Relaxed structures: Cmcm YGe3(010) on Fm-3m Au(110)

3 cells of YGe3(010) on 4 of Au(110), with [100] along [001]; the film is strained by +2.8% and −0.2% in the plane and −0.7% along its normal. The learned potential PET-MAD placed the film on the substrate, for up to three pairs of terminations. DFT then relaxed up to 6 Å on each side of the interface, with the rest of the substrate held and the rest of the film rigid, and the same atoms of each slab alone.

The interface (32 Au, 36 Ge and 12 Y atoms), relaxed in r2SCAN+rVV10:
80
Lattice="0 4.1116 0 -11.6294 0 0 0 0 44.8" pbc="T T F"
Au -10.17 2.052 7.154
Au -7.262 2.052 7.154
Au -4.355 2.052 7.154
Au -1.448 2.052 7.154
Au -11.625 4.108 8.412
Au -8.717 4.108 8.412
Au -5.81 4.108 8.412
Au -2.903 4.108 8.412
Au -10.172 2.054 9.996
Au -7.264 2.054 9.996
Au -4.357 2.054 9.996
Au -1.45 2.054 9.996
Au -11.628 0.001 11.411
Au -8.72 0.001 11.411
Au -5.813 0.001 11.411
Au -2.906 0.001 11.411
Au -1.449 2.057 12.838
Au -10.116 2.058 12.891
Au -7.265 2.058 12.92
Au -4.412 2.058 12.89
Au -11.576 0.002 14.23
Au -2.945 0.002 14.228
Au -8.672 0.003 14.397
Au -5.851 0.003 14.395
Au -1.442 2.059 15.677
Au -10.133 2.059 15.861
Au -4.38 2.059 15.856
Au -7.257 2.059 16.017
Au -2.829 0.004 17.057
Au -0.056 0.004 17.063
Au -8.796 0.004 17.378
Au -5.713 0.004 17.374
Y -11.019 2.06 19.022
Y -3.468 2.06 19.021
Y -7.246 2.06 19.092
Ge -1.429 0.004 19.624
Ge -9.147 0.004 19.987
Ge -5.342 0.004 19.983
Ge -11.178 0.004 21.428
Ge -3.312 0.004 21.426
Ge -7.244 0.004 21.583
Y -9.206 2.06 22.418
Y -5.282 2.06 22.418
Y -1.43 2.06 22.383
Ge -9.182 0.004 24.624
Ge -5.306 0.004 24.624
Ge -1.429 0.004 24.624
Ge -11.121 2.062 24.69
Ge -7.244 2.062 24.69
Ge -3.368 2.062 24.69
Ge -9.182 0.004 27.091
Ge -5.306 0.004 27.091
Ge -1.429 0.004 27.091
Ge -11.12 2.059 27.158
Ge -7.243 2.059 27.158
Ge -3.367 2.059 27.158
Y -11.12 0.004 29.379
Y -7.244 0.004 29.379
Y -3.368 0.004 29.379
Ge -9.182 2.059 30.308
Ge -5.305 2.059 30.308
Ge -1.429 2.059 30.308
Ge -11.12 2.059 31.918
Ge -7.244 2.059 31.918
Ge -3.367 2.059 31.918
Y -9.182 0.004 32.848
Y -5.306 0.004 32.848
Y -1.429 0.004 32.848
Ge -9.193 2.056 35.087
Ge -5.317 2.056 35.087
Ge -1.44 2.056 35.087
Ge -11.116 0.017 35.158
Ge -7.239 0.017 35.158
Ge -3.363 0.017 35.158
Ge -11.125 0.005 37.64
Ge -7.248 0.005 37.64
Ge -3.372 0.005 37.64
Ge -9.181 2.061 37.593
Ge -5.304 2.061 37.593
Ge -1.428 2.061 37.593

The strained slab of Cmcm YGe3(010) alone (36 Ge and 12 Y atoms), relaxed in r2SCAN+rVV10:
48
Lattice="0 4.1116 0 -11.6294 0 0 0 0 32" pbc="T T F"
Y -11.119 2.067 6.801
Y -7.242 2.067 6.801
Y -3.366 2.067 6.801
Ge -9.18 0.011 7.295
Ge -5.304 0.011 7.295
Ge -1.427 0.011 7.295
Ge -11.119 0.011 9.009
Ge -7.242 0.011 9.009
Ge -3.366 0.011 9.009
Y -9.18 2.067 9.97
Y -5.304 2.067 9.97
Y -1.427 2.067 9.97
Ge -9.18 0.011 12.163
Ge -5.303 0.011 12.163
Ge -1.427 0.011 12.163
Ge -11.118 2.068 12.229
Ge -7.242 2.068 12.229
Ge -3.365 2.068 12.229
Ge -9.179 0.011 14.63
Ge -5.303 0.011 14.63
Ge -1.426 0.011 14.63
Ge -11.117 2.066 14.697
Ge -7.24 2.066 14.697
Ge -3.364 2.066 14.697
Y -11.118 0.01 16.918
Y -7.241 0.01 16.918
Y -3.365 0.01 16.918
Ge -9.179 2.066 17.847
Ge -5.303 2.066 17.847
Ge -1.426 2.066 17.847
Ge -11.117 2.066 19.457
Ge -7.241 2.066 19.457
Ge -3.364 2.066 19.457
Y -9.18 0.01 20.387
Y -5.303 0.01 20.387
Y -1.427 0.01 20.387
Ge -9.191 2.063 22.626
Ge -5.314 2.063 22.626
Ge -1.438 2.063 22.626
Ge -11.113 0.023 22.697
Ge -7.237 0.023 22.697
Ge -3.36 0.023 22.697
Ge -9.178 2.068 25.132
Ge -5.301 2.068 25.132
Ge -1.425 2.068 25.132
Ge -11.122 0.012 25.179
Ge -7.246 0.012 25.179
Ge -3.369 0.012 25.179

The interface (32 Au, 36 Ge and 12 Y atoms), relaxed in r2SCAN+rVV10:
80
Lattice="0 4.1116 0 -11.6294 0 0 0 0 44.8" pbc="T T F"
Au -10.17 2.052 6.871
Au -7.262 2.052 6.871
Au -4.355 2.052 6.871
Au -1.448 2.052 6.871
Au -11.625 4.108 8.13
Au -8.717 4.108 8.13
Au -5.81 4.108 8.13
Au -2.903 4.108 8.13
Au -10.172 2.054 9.714
Au -7.264 2.054 9.714
Au -4.357 2.054 9.714
Au -1.45 2.054 9.714
Au -11.628 0.001 11.128
Au -8.72 0.001 11.128
Au -5.813 0.001 11.128
Au -2.906 0.001 11.128
Au -4.34 2.047 12.563
Au -10.198 2.062 12.625
Au -7.303 2.05 12.574
Au -1.42 2.063 12.612
Au -5.831 4.095 13.949
Au -2.849 0.001 14.024
Au -8.785 0.003 14.061
Au -11.618 4.105 14.142
Au -4.34 2.031 15.409
Au -7.316 2.033 15.452
Au -1.42 2.042 15.621
Au -10.207 2.066 15.687
Au -5.811 4.026 16.741
Au -2.997 4.046 16.894
Au -8.622 4.09 16.984
Au -0.047 0.123 17.215
Ge -7.965 2.512 18.916
Ge -3.934 2.636 18.891
Ge -5.891 0.879 18.981
Ge -0.119 2.447 19.017
Ge -9.817 0.638 19.119
Ge -2.097 0.699 19.104
Y -5.942 2.809 21.261
Y -2.062 2.753 21.34
Y -9.825 2.732 21.354
Ge -7.873 0.711 22.179
Ge -4.011 0.728 22.178
Ge -0.128 0.678 22.199
Ge -9.818 0.707 23.804
Ge -5.942 0.707 23.804
Ge -2.066 0.707 23.804
Y -7.881 2.763 24.734
Y -4.004 2.763 24.734
Y -0.128 2.763 24.734
Ge -7.881 0.708 26.955
Ge -4.004 0.708 26.955
Ge -0.128 0.708 26.955
Ge -9.819 2.765 27.021
Ge -5.943 2.765 27.021
Ge -2.066 2.765 27.021
Ge -7.88 0.708 29.422
Ge -4.004 0.708 29.422
Ge -0.127 0.708 29.422
Ge -9.818 2.763 29.489
Ge -5.942 2.763 29.489
Ge -2.065 2.763 29.489
Y -9.819 0.708 31.71
Y -5.942 0.708 31.71
Y -2.066 0.708 31.71
Ge -7.88 2.763 32.639
Ge -4.004 2.763 32.639
Ge -0.127 2.763 32.639
Ge -9.823 2.744 34.208
Ge -5.947 2.744 34.208
Ge -2.07 2.744 34.208
Y -7.916 0.694 35.217
Y -4.04 0.694 35.217
Y -0.163 0.694 35.217
Ge -10.182 2.754 36.703
Ge -6.306 2.754 36.703
Ge -2.429 2.754 36.703
Ge -9.528 0.698 37.952
Ge -5.652 0.698 37.952
Ge -1.776 0.698 37.952

The strained slab of Cmcm YGe3(010) alone (36 Ge and 12 Y atoms), relaxed in r2SCAN+rVV10:
48
Lattice="0 4.1116 0 -11.6294 0 0 0 0 33.6" pbc="T T F"
Ge -7.448 0.708 6.851
Ge -11.033 2.767 7.196
Ge -5.144 0.709 7.423
Ge -3.817 2.764 7.645
Ge -8.482 2.764 7.659
Ge -0.294 0.711 8.438
Y -6.052 2.766 9.851
Y -2.054 2.766 9.945
Y -9.839 2.766 10.194
Ge -7.888 0.71 10.922
Ge -4.022 0.71 10.851
Ge -0.135 0.71 10.985
Ge -9.823 0.711 12.524
Ge -5.946 0.711 12.524
Ge -2.07 0.711 12.524
Y -7.885 2.767 13.454
Y -4.009 2.767 13.454
Y -0.132 2.767 13.454
Ge -7.885 0.712 15.675
Ge -4.008 0.712 15.675
Ge -0.132 0.712 15.675
Ge -9.823 2.769 15.741
Ge -5.947 2.769 15.741
Ge -2.07 2.769 15.741
Ge -7.885 0.712 18.142
Ge -4.008 0.712 18.142
Ge -0.132 0.712 18.142
Ge -9.822 2.767 18.209
Ge -5.946 2.767 18.209
Ge -2.069 2.767 18.209
Y -9.823 0.711 20.43
Y -5.947 0.711 20.43
Y -2.07 0.711 20.43
Ge -7.885 2.767 21.359
Ge -4.008 2.767 21.359
Ge -0.132 2.767 21.359
Ge -9.827 2.747 22.927
Ge -5.951 2.747 22.927
Ge -2.075 2.747 22.927
Y -7.92 0.698 23.937
Y -4.044 0.698 23.937
Y -0.167 0.698 23.937
Ge -10.187 2.758 25.423
Ge -6.31 2.758 25.423
Ge -2.434 2.758 25.423
Ge -9.533 0.702 26.672
Ge -5.656 0.702 26.672
Ge -1.78 0.702 26.672

The interface (32 Au, 36 Ge and 12 Y atoms), relaxed in r2SCAN+rVV10:
80
Lattice="0 4.1116 0 -11.6294 0 0 0 0 44.8" pbc="T T F"
Au -10.17 2.052 7.239
Au -7.262 2.052 7.239
Au -4.355 2.052 7.239
Au -1.448 2.052 7.239
Au -11.625 4.108 8.498
Au -8.717 4.108 8.498
Au -5.81 4.108 8.498
Au -2.903 4.108 8.498
Au -10.172 2.054 10.082
Au -7.264 2.054 10.082
Au -4.357 2.054 10.082
Au -1.45 2.054 10.082
Au -11.628 0.001 11.496
Au -8.72 0.001 11.496
Au -5.813 0.001 11.496
Au -2.906 0.001 11.496
Au -10.176 2.053 12.948
Au -4.359 2.053 12.948
Au -7.267 2.048 12.95
Au -1.453 2.057 12.951
Au -8.721 0.005 14.41
Au -5.814 0.005 14.41
Au -2.904 4.097 14.414
Au -0.002 4.097 14.414
Au -10.178 2.049 15.867
Au -4.357 2.048 15.867
Au -1.453 2.024 15.872
Au -7.268 2.074 15.865
Au -11.609 0.033 17.317
Au -2.925 0.035 17.318
Au -8.736 4.057 17.31
Au -5.798 4.059 17.309
Ge -1.445 1.104 19.256
Ge -9.143 1.387 19.289
Ge -5.379 1.383 19.291
Ge -11.199 2.695 19.299
Ge -3.324 2.691 19.296
Ge -7.26 2.974 19.255
Ge -1.445 0.664 21.701
Ge -9.207 0.825 21.713
Ge -5.309 0.819 21.714
Ge -7.261 3.225 21.744
Ge -11.093 3.132 21.763
Ge -3.422 3.128 21.762
Y -11.135 1.066 23.991
Y -7.259 1.066 23.991
Y -3.382 1.066 23.991
Ge -9.196 3.122 24.92
Ge -5.32 3.122 24.92
Ge -1.444 3.122 24.92
Ge -11.135 3.122 26.53
Ge -7.258 3.122 26.53
Ge -3.382 3.122 26.53
Y -9.197 1.066 27.46
Y -5.321 1.066 27.46
Y -1.444 1.066 27.46
Ge -11.135 1.068 29.747
Ge -7.259 1.068 29.747
Ge -3.382 1.068 29.747
Ge -9.197 3.122 29.681
Ge -5.32 3.122 29.681
Ge -1.444 3.122 29.681
Ge -9.197 3.122 32.148
Ge -5.32 3.122 32.148
Ge -1.444 3.122 32.148
Ge -11.134 1.066 32.215
Ge -7.258 1.066 32.215
Ge -3.381 1.066 32.215
Y -11.134 3.12 34.4
Y -7.258 3.12 34.4
Y -3.381 3.12 34.4
Ge -9.195 1.066 35.379
Ge -5.319 1.066 35.379
Ge -1.442 1.066 35.379
Ge -11.137 1.067 37.117
Ge -7.261 1.067 37.117
Ge -3.384 1.067 37.117
Y -9.2 3.126 37.557
Y -5.323 3.126 37.557
Y -1.446 3.126 37.557

The strained slab of Cmcm YGe3(010) alone (36 Ge and 12 Y atoms), relaxed in r2SCAN+rVV10:
48
Lattice="0 4.1116 0 -11.6294 0 0 0 0 32" pbc="T T F"
Ge -1.595 0.589 6.736
Ge -9.137 1.366 6.729
Ge -5.487 1.474 6.78
Ge -7.165 3.439 6.848
Ge -3.117 2.641 6.938
Ge -10.854 3.569 6.899
Ge -1.454 1.118 9.206
Ge -9.162 1.255 9.233
Ge -5.307 1.007 9.255
Ge -11.216 3.05 9.356
Ge -3.502 3.125 9.396
Ge -7.323 3.292 9.36
Y -11.126 1.105 11.61
Y -7.25 1.105 11.61
Y -3.373 1.105 11.61
Ge -9.187 3.16 12.539
Ge -5.311 3.16 12.539
Ge -1.434 3.16 12.539
Ge -11.126 3.16 14.149
Ge -7.249 3.16 14.149
Ge -3.373 3.16 14.149
Y -9.188 1.105 15.079
Y -5.311 1.105 15.079
Y -1.435 1.105 15.079
Ge -9.188 3.161 17.3
Ge -5.311 3.161 17.3
Ge -1.435 3.161 17.3
Ge -11.126 1.107 17.366
Ge -7.25 1.107 17.366
Ge -3.373 1.107 17.366
Ge -11.125 1.105 19.834
Ge -7.249 1.105 19.834
Ge -3.372 1.105 19.834
Ge -9.187 3.161 19.767
Ge -5.311 3.161 19.767
Ge -1.435 3.161 19.767
Y -11.125 3.158 22.019
Y -7.249 3.158 22.019
Y -3.372 3.158 22.019
Ge -9.186 1.105 22.997
Ge -5.31 1.105 22.997
Ge -1.433 1.105 22.997
Ge -11.128 1.106 24.736
Ge -7.252 1.106 24.736
Ge -3.375 1.106 24.736
Y -9.19 3.164 25.175
Y -5.314 3.164 25.175
Y -1.437 3.164 25.175
